Relaxed structures from a DFT study of C on N's site next to a vacancy of Al in AlN (P63mc)

They can include metastable forms, forms that only their symmetry keeps from distorting, and reference structures, such as a clean host or a free molecule. Many lattices were held, and may come from another functional. Learned potentials proposed many of the starting structures, and made any amorphous part.

A supercell with the defect (79 Al, 1 C and 79 N atoms, charge -1, net moment 1 μB), relaxed in HSE06:
159
Lattice="-12.4285 0 0 6.2142 -5.3817 9.9579 -1.5536 13.4542 0" pbc="T T T"
Al -12.428 1.806 0.015
Al -9.323 1.802 0.014
Al -7.772 4.48 0.003
Al -4.658 4.484 0.003
Al -1.545 4.489 0.014
Al -3.096 7.171 0.008
Al -10.881 9.867 0.002
Al -1.549 9.863 0.006
Al -12.433 12.563 0.002
Al -10.871 4.497 0.094
Al -12.415 7.173 0.087
N -9.107 7.303 1.838
N -10.88 -0.889 1.901
N -7.76 -0.906 1.896
N -4.657 -0.897 1.887
N -1.57 -0.894 1.892
N -9.295 1.757 1.905
N -6.207 1.783 1.896
N -3.113 1.794 1.896
N -0.022 1.77 1.907
N -10.856 4.331 1.916
N -7.753 4.464 1.903
N -4.661 4.478 1.903
N -1.56 4.481 1.909
N -6.21 7.17 1.894
N -3.132 7.174 1.901
N -0.12 7.27 1.913
N -10.883 9.89 1.902
N -7.761 9.879 1.89
N -4.668 9.864 1.892
N -1.575 9.907 1.9
Al -10.876 0.911 2.485
Al -7.757 0.883 2.49
Al -4.656 0.895 2.485
Al -1.564 0.895 2.489
Al -9.329 3.572 2.492
Al -6.208 3.573 2.491
Al -3.101 3.589 2.491
Al 0.019 3.598 2.488
Al -7.731 6.231 2.51
Al -4.658 6.272 2.488
Al -1.533 6.289 2.488
Al -9.337 9.032 2.507
Al -6.218 8.965 2.482
Al -3.103 8.968 2.479
Al -0.017 8.977 2.489
Al -10.881 11.675 2.489
Al -7.76 11.667 2.483
Al -4.664 11.655 2.482
Al -1.565 11.68 2.487
N -9.32 -1.786 4.392
N -6.203 -1.784 4.384
N -3.114 -1.795 4.384
N -0.013 -1.772 4.39
N -7.751 0.878 4.391
N -4.659 0.897 4.385
N -1.572 0.885 4.392
N 1.554 0.891 4.392
N -9.284 3.532 4.398
N -0.034 3.538 4.396
N -6.21 3.579 4.391
N -3.114 3.583 4.394
N -7.724 6.27 4.393
N -4.668 6.275 4.39
N -1.61 6.276 4.394
N -9.302 9.019 4.391
N -6.215 8.971 4.386
N -3.117 8.977 4.388
N -0.029 9.031 4.396
C 1.547 6.274 4.552
Al 1.555 4.375 4.923
Al -0.092 7.231 4.921
Al -7.761 -0.904 4.984
Al -4.658 -0.89 4.982
Al -1.568 -0.897 4.981
Al 1.551 -0.898 4.978
Al -9.305 1.762 4.982
Al -6.211 1.788 4.983
Al -3.113 1.794 4.983
Al -0.014 1.767 4.975
Al -7.768 4.471 4.983
Al -4.663 4.482 4.978
Al -1.553 4.484 4.97
Al -9.237 7.227 4.95
Al -6.197 7.178 4.983
Al -3.13 7.179 4.975
Al -7.75 9.89 4.984
Al -4.665 9.87 4.977
Al -1.576 9.894 4.977
Al 1.544 9.873 4.98
N -6.21 -3.582 6.881
N -3.112 -3.584 6.878
N -0.009 -3.582 6.88
N 3.108 -3.584 6.88
N -7.763 -0.901 6.881
N -4.661 -0.895 6.877
N -1.559 -0.901 6.878
N 1.553 -0.902 6.88
N -6.212 1.791 6.878
N -3.112 1.791 6.885
N -0.001 1.782 6.879
N 3.113 1.78 6.884
N -7.764 4.481 6.882
N -4.664 4.487 6.877
N -1.556 4.483 6.875
N 1.556 4.471 6.86
N -9.317 7.18 6.864
N -6.215 7.181 6.882
N -3.117 7.18 6.879
N -0.008 7.182 6.858
Al 1.548 6.274 7.437
Al -6.208 -1.787 7.488
Al -3.114 -1.79 7.483
Al -0.004 -1.791 7.472
Al 3.111 -1.79 7.473
Al -7.758 0.894 7.486
Al -4.668 0.893 7.491
Al -1.556 0.892 7.466
Al 1.556 0.893 7.471
Al -6.212 3.58 7.479
Al -3.111 3.591 7.461
Al -0.004 3.582 7.453
Al 3.112 3.58 7.462
Al -7.765 6.273 7.466
Al -4.664 6.279 7.472
Al -1.559 6.279 7.452
Al -6.215 8.975 7.477
Al -3.114 8.974 7.47
Al -0.003 8.975 7.455
Al 3.108 8.978 7.466
N 1.553 6.277 9.346
N -4.661 -4.479 9.373
N -1.554 -4.483 9.367
N 1.554 -4.484 9.358
N 4.661 -4.483 9.362
N -6.212 -1.788 9.375
N -3.104 -1.791 9.37
N 0.003 -1.794 9.37
N 3.109 -1.792 9.37
N -4.664 0.895 9.383
N -1.552 0.891 9.359
N 1.556 0.895 9.368
N 4.668 0.895 9.374
N -6.21 3.59 9.368
N -3.111 3.595 9.356
N -0.001 3.586 9.359
N 3.109 3.586 9.364
N -7.77 6.282 9.363
N -4.663 6.283 9.37
N -1.554 6.281 9.356
Al -3.119 1.788 9.924
Al -1.556 4.484 9.946
Al 1.555 4.482 9.948
Al 0.001 7.175 9.943
Al 3.104 7.177 9.95
Al 0 -3.589 9.954
Al 3.108 -3.586 9.954
Al -0.001 1.789 9.951
Al -3.108 7.177 9.953

A supercell with the defect (79 Al, 1 C and 79 N atoms, charge -1, net moment 3 μB), relaxed in HSE06:
159
Lattice="-12.4285 0 0 6.2142 -5.3817 9.9579 -1.5536 13.4542 0" pbc="T T T"
Al -12.428 1.802 0.004
Al -9.322 1.802 0.007
Al -6.214 1.795 0
Al -7.771 4.487 0.004
Al -4.661 4.486 0.003
Al -1.55 4.486 0.002
Al -6.221 7.171 0.004
Al -3.1 7.171 0.003
Al -10.875 9.864 0.002
Al -7.774 9.861 0.001
Al -1.547 9.862 0.002
Al -12.429 12.56 0.002
Al -9.321 12.557 0
N -10.874 4.285 1.845
N -9.152 7.274 1.845
N -0.171 7.275 1.844
N -10.875 -0.891 1.902
N -7.764 -0.898 1.901
N -4.656 -0.895 1.888
N -1.56 -0.898 1.887
N -9.309 1.783 1.903
N -6.211 1.791 1.901
N -3.109 1.793 1.898
N -0.011 1.783 1.902
N -7.758 4.477 1.904
N -4.66 4.481 1.903
N -1.563 4.478 1.903
N -6.204 7.169 1.9
N -3.117 7.17 1.901
N -10.875 9.879 1.903
N -7.763 9.88 1.9
N -4.661 9.864 1.89
N -1.557 9.883 1.9
Al -10.875 0.906 2.49
Al -7.763 0.892 2.491
Al -4.658 0.894 2.482
Al -1.56 0.89 2.484
Al -9.299 3.586 2.518
Al -6.211 3.584 2.494
Al -3.11 3.584 2.493
Al -0.022 3.586 2.516
Al -7.76 6.26 2.517
Al -4.66 6.276 2.494
Al -1.562 6.26 2.517
Al -9.331 8.989 2.514
Al -6.218 8.965 2.482
Al -3.103 8.967 2.482
Al 0.009 8.991 2.515
Al -10.875 11.667 2.492
Al -7.761 11.665 2.484
Al -4.661 11.655 2.478
Al -1.558 11.669 2.484
N -9.321 -1.792 4.392
N -6.203 -1.783 4.385
N -3.11 -1.794 4.382
N -0.009 -1.781 4.386
N -7.759 0.884 4.39
N -4.659 0.899 4.384
N -1.564 0.887 4.385
N 1.553 0.889 4.391
N -9.295 3.543 4.402
N -0.027 3.544 4.401
N -6.212 3.585 4.393
N -3.109 3.587 4.392
N -7.721 6.276 4.402
N -4.661 6.279 4.392
N -1.6 6.277 4.401
C 1.554 6.277 4.439
N -9.297 9.015 4.4
N -6.208 8.973 4.387
N -3.113 8.975 4.388
N -0.024 9.015 4.401
Al -9.29 7.194 4.949
Al -0.031 7.194 4.949
Al -7.763 -0.905 4.976
Al -4.656 -0.891 4.974
Al -1.561 -0.897 4.975
Al 1.552 -0.902 4.978
Al -9.314 1.772 4.984
Al -6.214 1.793 4.975
Al -3.107 1.796 4.974
Al -0.008 1.773 4.982
Al 1.554 4.445 4.951
Al -7.773 4.487 4.986
Al -4.661 4.487 4.978
Al -1.548 4.487 4.985
Al -6.201 7.18 4.986
Al -3.121 7.181 4.985
Al -7.753 9.882 4.98
Al -4.662 9.869 4.974
Al -1.567 9.883 4.982
Al 1.554 9.86 4.985
N -6.205 -3.581 6.88
N -3.107 -3.586 6.876
N -0.008 -3.58 6.884
N 3.108 -3.586 6.886
N -7.766 -0.902 6.873
N -4.658 -0.895 6.873
N -1.556 -0.899 6.873
N 1.553 -0.901 6.88
N -6.213 1.792 6.874
N -3.107 1.794 6.873
N -0.002 1.781 6.881
N 3.11 1.781 6.883
N -7.767 4.483 6.884
N -4.66 4.487 6.875
N -1.554 4.483 6.884
N 1.554 4.454 6.886
N -9.298 7.189 6.885
N -6.206 7.18 6.887
N -3.115 7.18 6.886
N -0.023 7.189 6.885
Al 1.554 6.277 7.403
Al -6.212 -1.792 7.466
Al -3.106 -1.793 7.465
Al -0.003 -1.791 7.472
Al 3.108 -1.795 7.469
Al -7.766 0.891 7.466
Al -4.66 0.899 7.462
Al -1.556 0.893 7.466
Al 1.553 0.893 7.472
Al -6.213 3.589 7.464
Al -3.108 3.59 7.464
Al 0 3.581 7.467
Al 3.108 3.581 7.467
Al -7.765 6.281 7.467
Al -4.661 6.279 7.474
Al -1.556 6.281 7.467
Al -6.212 8.973 7.473
Al -3.11 8.972 7.472
Al -0.005 8.971 7.465
Al 3.113 8.971 7.465
N 1.554 6.276 9.339
N -4.66 -4.479 9.373
N -1.555 -4.482 9.371
N 1.552 -4.48 9.369
N 4.663 -4.479 9.368
N -6.218 -1.79 9.357
N -3.102 -1.792 9.357
N -0.001 -1.792 9.371
N 3.106 -1.791 9.37
N -4.66 0.897 9.357
N -1.555 0.89 9.357
N 1.553 0.895 9.37
N 4.662 0.89 9.357
N -6.208 3.591 9.356
N -3.113 3.591 9.356
N -0.006 3.582 9.37
N 3.113 3.582 9.371
N -7.763 6.278 9.37
N -4.661 6.28 9.374
N -1.558 6.277 9.369
Al 1.554 4.485 9.941
Al 0.005 7.171 9.938
Al 3.103 7.172 9.938
Al 3.108 -3.587 9.954
Al -4.66 -0.885 9.954
Al -6.205 1.789 9.952
Al -3.116 1.789 9.954
